Relaxed structures: Fm-3m TaC(100) on P6/mmm LaZn5(10-10)

7 cells of TaC(100) on 3 of LaZn5(10-10), with [013] along [1-213]; the film is strained by +2.1% and −4.3% in the plane and +0.5% along its normal. The learned potential PET-MAD placed the film on the substrate, for up to three pairs of terminations. DFT then relaxed up to 6 Å on each side of the interface, with the rest of the substrate held and the rest of the film rigid, and the same atoms of each slab alone.

The interface (42 C, 9 La, 42 Ta and 45 Zn atoms), relaxed in r2SCAN+rVV10:
138
Lattice="4.1829 5.4098 0 -8.3659 5.4098 0 0 0 40.32" pbc="T T F"
Zn -4.192 5.402 7.124
Zn -0.009 5.402 7.124
Zn 4.174 5.402 7.124
Zn -6.28 4.118 7.897
Zn -2.097 4.118 7.897
Zn 2.086 4.118 7.897
Zn -6.282 6.692 7.893
Zn -2.099 6.692 7.893
Zn 2.084 6.692 7.893
Zn -0.006 2.699 8.228
Zn -4.189 8.109 8.228
Zn -0.006 8.109 8.228
Zn -2.093 2.702 10.07
Zn 2.09 2.702 10.07
La -8.364 5.408 10.106
La -4.181 5.408 10.106
La 0.002 5.408 10.106
Zn -2.093 8.112 10.07
Zn 0 2.702 11.639
Zn -4.183 8.112 11.639
Zn -0.001 8.112 11.639
Zn -2.091 1.352 12.381
Zn -6.274 4.057 12.381
Zn -2.091 4.057 12.381
Zn 2.091 4.057 12.381
Zn -6.274 6.762 12.381
Zn -2.091 6.762 12.381
Zn 0 0 13.162
Zn -4.183 5.41 13.162
Zn 0 5.41 13.162
La -0.01 2.705 14.711
Zn -6.266 5.431 14.714
Zn -2.091 5.402 14.728
Zn 2.083 5.408 14.735
La -4.161 8.125 14.747
La -0.016 8.111 14.758
Zn -8.351 5.426 16.272
Zn -4.164 5.414 16.299
Zn -0.027 5.399 16.312
Zn -6.253 6.767 16.998
Zn -6.239 4.089 17.115
Zn -2.138 4.076 17.116
Zn 2.128 4.094 17.058
Zn 2.046 6.748 17.116
Zn -2.079 6.759 17.154
Zn -0.024 2.722 17.726
Zn -4.093 8.2 17.879
Zn -0.049 8.076 17.983
Zn -6.233 8.1 19.221
La 0.024 0.192 19.408
Zn -2.155 2.698 19.448
La 0.104 5.168 19.44
La -4.282 5.529 19.424
Zn -2.06 8.222 19.706
C 0.096 1.18 21.946
C -2.919 1.953 21.929
C -2.3 5.082 21.901
C 0.67 4.304 21.953
C -5.239 5.838 21.954
C -1.679 8.161 21.983
C -4.662 8.967 21.959
Ta -1.116 3.118 22.122
Ta -6.458 7.777 22.055
Ta -4.046 3.856 22.225
Ta -7.009 4.637 22.203
Ta 2.456 5.459 22.204
Ta -3.476 7.042 22.206
Ta -0.558 6.279 22.271
C -6.473 7.778 24.24
Ta 0.125 1.202 24.29
Ta -2.865 1.962 24.348
C -1.093 3.124 24.266
C -4.083 3.91 24.313
Ta 0.682 4.269 24.304
C -7.068 4.688 24.301
Ta -2.297 5.051 24.338
C 2.487 5.456 24.288
Ta -5.273 5.87 24.304
C -0.501 6.229 24.333
C -3.485 7.011 24.306
Ta -4.706 8.948 24.323
Ta -1.701 8.186 24.363
C 0.097 1.209 26.546
Ta -1.095 3.143 26.504
Ta -4.082 3.912 26.51
Ta -7.075 4.688 26.508
Ta 2.492 5.456 26.501
Ta -0.493 6.223 26.512
Ta -3.487 6.996 26.513
Ta -6.475 7.773 26.509
C -2.888 1.975 26.56
C 0.7 4.293 26.552
C -2.291 5.072 26.56
C -5.278 5.841 26.553
C -1.694 8.162 26.566
C -4.679 8.933 26.553
Ta 0.1 1.205 28.77
Ta -2.888 1.978 28.77
C -1.095 3.137 28.77
C -4.083 3.91 28.77
Ta 0.698 4.297 28.77
C -7.071 4.683 28.77
Ta -2.29 5.069 28.77
C 2.49 5.456 28.77
Ta -5.278 5.842 28.77
C -0.497 6.229 28.77
C -3.485 7.002 28.77
C -6.473 7.774 28.77
Ta -1.692 8.161 28.77
Ta -4.68 8.934 28.77
Ta -1.097 3.138 30.946
Ta -4.084 3.911 30.946
Ta -7.072 4.684 30.946
Ta 2.489 5.457 30.946
Ta -0.499 6.229 30.946
Ta -3.487 7.002 30.946
Ta -6.475 7.775 30.946
C 0.098 1.206 31.028
C -2.89 1.978 31.028
C 0.696 4.297 31.028
C -2.292 5.07 31.028
C -5.28 5.842 31.028
C -1.695 8.161 31.028
C -4.682 8.934 31.028
Ta 0.1 1.209 33.091
Ta -2.887 1.982 33.091
Ta 0.698 4.3 33.091
Ta -2.29 5.073 33.091
Ta -5.278 5.846 33.091
Ta -1.692 8.165 33.091
Ta -4.68 8.937 33.091
C -1.095 3.141 33.327
C -4.082 3.914 33.327
C -7.07 4.686 33.327
C 2.491 5.459 33.327
C -0.497 6.232 33.327
C -3.485 7.005 33.327
C -6.473 7.778 33.327

The strained slab of Fm-3m TaC(100) alone (42 C and 42 Ta atoms), relaxed in r2SCAN+rVV10:
84
Lattice="4.1829 5.4098 0 -8.3659 5.4098 0 0 0 25.6" pbc="T T F"
C 0.103 1.213 7.127
C -2.884 1.986 7.127
C 0.701 4.305 7.127
C -2.287 5.077 7.127
C -5.275 5.85 7.127
C -1.689 8.169 7.127
C -4.677 8.942 7.127
Ta -1.092 3.145 7.346
Ta -4.08 3.918 7.346
Ta -7.067 4.691 7.346
Ta 2.493 5.464 7.346
Ta -0.494 6.237 7.346
Ta -3.482 7.01 7.346
Ta -6.47 7.782 7.346
C -1.092 3.145 9.423
C -4.08 3.918 9.423
C -7.067 4.691 9.423
C 2.494 5.464 9.423
C -0.494 6.237 9.423
C -3.482 7.009 9.423
C -6.47 7.782 9.423
Ta 0.103 1.213 9.486
Ta -2.885 1.986 9.486
Ta 0.701 4.305 9.486
Ta -2.287 5.077 9.486
Ta -5.275 5.85 9.486
Ta -1.689 8.169 9.486
Ta -4.677 8.942 9.486
Ta -1.094 3.151 11.641
Ta -4.082 3.924 11.641
Ta -7.07 4.697 11.641
Ta 2.491 5.47 11.641
Ta -0.497 6.243 11.641
Ta -3.484 7.016 11.641
Ta -6.472 7.788 11.641
C 0.101 1.219 11.707
C -2.887 1.992 11.707
C 0.699 4.311 11.707
C -2.289 5.084 11.707
C -5.277 5.856 11.707
C -1.692 8.175 11.707
C -4.679 8.948 11.707
Ta 0.103 1.214 13.917
Ta -2.885 1.987 13.917
C -1.092 3.146 13.917
C -4.08 3.919 13.917
Ta 0.701 4.305 13.917
C -7.068 4.691 13.917
Ta -2.287 5.078 13.917
C 2.493 5.464 13.917
Ta -5.275 5.851 13.917
C -0.494 6.237 13.917
C -3.482 7.01 13.917
C -6.47 7.783 13.917
Ta -1.69 8.169 13.917
Ta -4.677 8.942 13.917
Ta -1.094 3.147 16.092
Ta -4.081 3.92 16.092
Ta -7.069 4.692 16.092
Ta 2.492 5.465 16.092
Ta -0.496 6.238 16.092
Ta -3.484 7.011 16.092
Ta -6.472 7.784 16.092
C 0.101 1.214 16.174
C -2.887 1.987 16.174
C 0.699 4.305 16.174
C -2.289 5.078 16.174
C -5.277 5.851 16.174
C -1.692 8.169 16.174
C -4.679 8.942 16.174
Ta 0.103 1.218 18.237
Ta -2.884 1.99 18.237
Ta 0.701 4.309 18.237
Ta -2.287 5.082 18.237
Ta -5.275 5.855 18.237
Ta -1.689 8.173 18.237
Ta -4.677 8.946 18.237
C -1.092 3.149 18.473
C -4.079 3.922 18.473
C -7.067 4.695 18.473
C 2.494 5.468 18.473
C -0.494 6.241 18.473
C -3.482 7.013 18.473
C -6.47 7.786 18.473

The interface (42 C, 9 La, 42 Ta and 45 Zn atoms), relaxed in r2SCAN+rVV10:
138
Lattice="4.1829 5.4098 0 -8.3659 5.4098 0 0 0 40.32" pbc="T T F"
La -0.002 2.705 7.381
La -4.185 8.115 7.381
La -0.002 8.115 7.381
Zn -6.278 5.41 7.47
Zn -2.095 5.41 7.47
Zn 2.088 5.41 7.47
Zn -0.004 0.002 8.919
Zn -4.187 5.412 8.919
Zn -0.004 5.412 8.919
Zn -2.095 1.387 9.692
Zn -2.095 4.02 9.689
Zn 2.088 4.02 9.689
Zn -6.278 6.797 9.692
Zn -2.095 6.797 9.692
Zn -2.095 9.43 9.689
Zn -0.003 2.704 10.478
Zn -4.186 8.114 10.478
Zn -0.003 8.114 10.478
La 0.001 0 12.008
Zn -2.094 2.702 12.015
Zn 2.089 2.702 12.015
La -4.181 5.41 12.008
La 0.002 5.41 12.008
Zn -2.094 8.112 12.015
Zn -4.183 2.705 13.534
Zn 0 2.705 13.534
Zn -4.183 8.115 13.534
Zn -2.091 1.352 14.315
Zn -6.274 4.057 14.315
Zn -2.091 4.057 14.315
Zn 2.091 4.057 14.315
Zn -6.274 6.762 14.315
Zn -2.091 6.762 14.315
Zn 0.007 0.019 15.134
Zn 0.022 5.341 15.073
Zn -4.213 5.461 15.076
La -0.004 8.1 16.537
Zn -6.319 5.436 16.605
Zn -2.099 5.41 16.566
Zn 2.144 5.385 16.566
La 0.05 2.838 16.936
La -4.22 8 16.882
Zn 4.129 5.394 18.439
Zn -2.474 4.123 18.689
Zn -5.618 4.478 18.727
Zn 1.303 6.15 18.697
Zn -1.788 6.702 18.709
Zn 2.293 3.901 19.509
Zn -6.534 6.809 19.478
Zn -1.02 2.074 19.72
Zn -3.934 6.022 19.726
Zn 0.013 8.059 19.747
Zn -3.359 8.671 19.737
Zn -0.355 4.687 19.757
C -1.24 1.88 21.79
C 2.341 4.191 21.766
C -0.65 4.976 21.81
C -3.645 5.731 21.803
C -6.641 6.516 21.756
C -0.057 8.06 21.786
C -3.055 8.826 21.793
Ta -2.44 3.817 21.926
Ta -5.474 4.633 21.888
Ta 4.124 5.356 21.93
Ta 1.178 6.078 21.894
Ta -1.856 6.893 21.922
Ta 0.577 3.004 21.969
Ta -4.874 7.695 21.968
C -2.446 3.809 24.043
C -5.436 4.575 24.035
C 4.126 5.353 24.044
C 1.139 6.132 24.038
C -1.851 6.9 24.039
Ta -1.263 1.885 24.079
C 0.54 3.033 24.077
Ta 2.33 4.209 24.092
Ta -0.655 4.989 24.079
Ta -3.643 5.722 24.079
Ta -6.627 6.496 24.092
C -4.837 7.675 24.078
Ta -0.058 8.06 24.062
Ta -3.033 8.82 24.077
C -1.251 1.872 26.316
Ta 0.544 3.028 26.274
Ta -2.444 3.803 26.268
C 2.334 4.193 26.321
Ta -5.433 4.584 26.271
C -0.656 4.967 26.316
Ta 4.125 5.354 26.269
C -3.642 5.74 26.315
Ta 1.135 6.123 26.271
C -6.632 6.514 26.32
Ta -1.853 6.903 26.266
Ta -4.84 7.678 26.275
C -0.057 8.059 26.31
C -3.045 8.834 26.316
Ta -1.252 1.875 28.531
C 0.541 3.034 28.531
C -2.447 3.807 28.531
Ta 2.333 4.193 28.531
C -5.435 4.579 28.531
Ta -0.654 4.966 28.531
C 4.126 5.352 28.531
Ta -3.642 5.739 28.531
C 1.138 6.125 28.531
Ta -6.63 6.511 28.531
C -1.85 6.898 28.531
C -4.837 7.671 28.531
Ta -0.057 8.057 28.531
Ta -3.045 8.83 28.531
Ta 0.539 3.035 30.707
Ta -2.449 3.807 30.707
Ta -5.437 4.58 30.707
Ta 4.124 5.353 30.707
Ta 1.137 6.126 30.707
Ta -1.851 6.899 30.707
Ta -4.839 7.672 30.707
C -1.254 1.875 30.788
C 2.331 4.193 30.788
C -0.656 4.966 30.788
C -3.644 5.739 30.788
C -6.632 6.512 30.788
C -0.059 8.057 30.788
C -3.047 8.83 30.788
Ta -1.252 1.878 32.852
Ta 2.334 4.197 32.852
Ta -0.654 4.97 32.852
Ta -3.642 5.742 32.852
Ta -6.63 6.515 32.852
Ta -0.057 8.061 32.852
Ta -3.044 8.834 32.852
C 0.541 3.037 33.088
C -2.447 3.81 33.088
C -5.435 4.583 33.088
C 4.126 5.356 33.088
C 1.139 6.128 33.088
C -1.849 6.901 33.088
C -4.837 7.674 33.088

The interface (42 C, 9 La, 42 Ta and 45 Zn atoms), relaxed in r2SCAN+rVV10:
138
Lattice="4.1829 5.4098 0 -8.3659 5.4098 0 0 0 40.32" pbc="T T F"
Zn -6.28 4.127 7.324
Zn -2.097 4.127 7.324
Zn 2.086 4.127 7.324
Zn -6.279 6.687 7.32
Zn -2.096 6.687 7.32
Zn 2.087 6.687 7.32
Zn -0.006 2.7 7.674
Zn -4.189 8.11 7.674
Zn -0.006 8.11 7.674
La -4.182 5.407 9.334
La 0.001 5.407 9.334
La -4.182 10.817 9.334
Zn -2.094 2.702 9.495
Zn 2.089 2.702 9.495
Zn -2.094 8.112 9.495
Zn -0.002 2.702 10.961
Zn -4.185 8.111 10.961
Zn -0.002 8.111 10.961
Zn -6.275 4.071 11.728
Zn -2.092 4.071 11.728
Zn 2.09 4.071 11.728
Zn -6.276 6.751 11.735
Zn -2.093 6.751 11.735
Zn 2.09 6.751 11.735
Zn 0 0 12.475
Zn -4.183 5.41 12.475
Zn 0 5.41 12.475
La -4.183 2.705 14.037
La 0 2.705 14.037
Zn -6.274 5.41 14.037
Zn -2.091 5.41 14.037
Zn 2.091 5.41 14.037
La -4.183 8.115 14.037
Zn -4.198 5.409 15.562
Zn 0.012 5.411 15.565
Zn -0.002 0.001 15.689
Zn -6.293 4.126 16.387
Zn -2.07 4.087 16.355
Zn -2.118 6.733 16.36
Zn 2.104 6.702 16.387
Zn 2.083 4.062 16.529
Zn -6.272 6.769 16.521
Zn -4.188 2.71 16.994
Zn 0.003 2.683 17.204
Zn -4.193 8.146 17.202
Zn -2.177 2.655 18.536
Zn -2.019 8.171 18.535
La -4.187 5.278 18.657
La 0.002 5.553 18.663
La -0.004 0.005 18.988
Zn 2.09 2.722 18.997
Zn -0.287 2.949 19.942
Zn -3.914 7.881 19.939
Zn -4.192 2.712 19.959
C -3.907 4.261 21.637
C -0.306 6.554 21.641
C -6.917 5.05 21.768
C 2.702 5.765 21.767
C 2.075 2.703 21.924
C -0.903 3.479 21.859
C -3.311 7.334 21.853
Ta -1.631 8.637 21.948
Ta -2.583 2.176 21.952
Ta 0.945 4.552 22.001
Ta -2.105 5.404 21.954
Ta -5.16 6.265 21.996
Ta 0.335 1.49 22.092
Ta -4.552 9.326 22.09
C -2.705 2.318 24.093
Ta -0.951 3.522 24.133
Ta -3.906 4.229 24.091
C 0.876 4.631 24.121
C -2.107 5.408 24.055
C -5.089 6.183 24.118
Ta -0.31 6.588 24.091
Ta -3.264 7.294 24.13
C -1.509 8.497 24.09
C 0.281 1.543 24.18
Ta 2.078 2.7 24.213
Ta -6.866 4.989 24.174
Ta 2.651 5.825 24.176
C -4.495 9.272 24.179
Ta -2.707 2.311 26.321
Ta 0.879 4.628 26.34
Ta -2.107 5.407 26.3
Ta -5.094 6.189 26.338
Ta -1.507 8.503 26.319
Ta 0.281 1.541 26.356
C 2.076 2.701 26.411
C -0.914 3.474 26.378
C -3.897 4.247 26.351
C -6.884 5.021 26.392
C 2.67 5.793 26.393
C -0.317 6.567 26.354
C -3.301 7.342 26.376
Ta -4.495 9.274 26.356
C 0.283 1.543 28.595
C -2.705 2.316 28.595
Ta 2.075 2.703 28.595
Ta -0.913 3.476 28.595
Ta -3.9 4.248 28.595
C 0.88 4.635 28.595
Ta -6.888 5.021 28.595
C -2.108 5.408 28.595
Ta 2.673 5.794 28.595
C -5.095 6.181 28.595
Ta -0.315 6.567 28.595
Ta -3.303 7.34 28.595
C -1.51 8.499 28.595
C -4.498 9.272 28.595
Ta 0.281 1.544 30.77
Ta -2.707 2.317 30.77
Ta 0.879 4.636 30.77
Ta -2.109 5.409 30.77
Ta -5.097 6.181 30.77
Ta -1.512 8.5 30.77
Ta -4.499 9.273 30.77
C 2.073 2.703 30.852
C -0.914 3.476 30.852
C -3.902 4.249 30.852
C -6.89 5.021 30.852
C 2.671 5.794 30.852
C -0.317 6.567 30.852
C -3.305 7.34 30.852
Ta 2.076 2.707 32.915
Ta -0.912 3.479 32.915
Ta -3.9 4.252 32.915
Ta -6.888 5.025 32.915
Ta 2.673 5.798 32.915
Ta -0.315 6.571 32.915
Ta -3.302 7.343 32.915
C 0.283 1.547 33.152
C -2.705 2.32 33.152
C 0.881 4.638 33.152
C -2.107 5.411 33.152
C -5.095 6.184 33.152
C -1.51 8.502 33.152
C -4.497 9.275 33.152
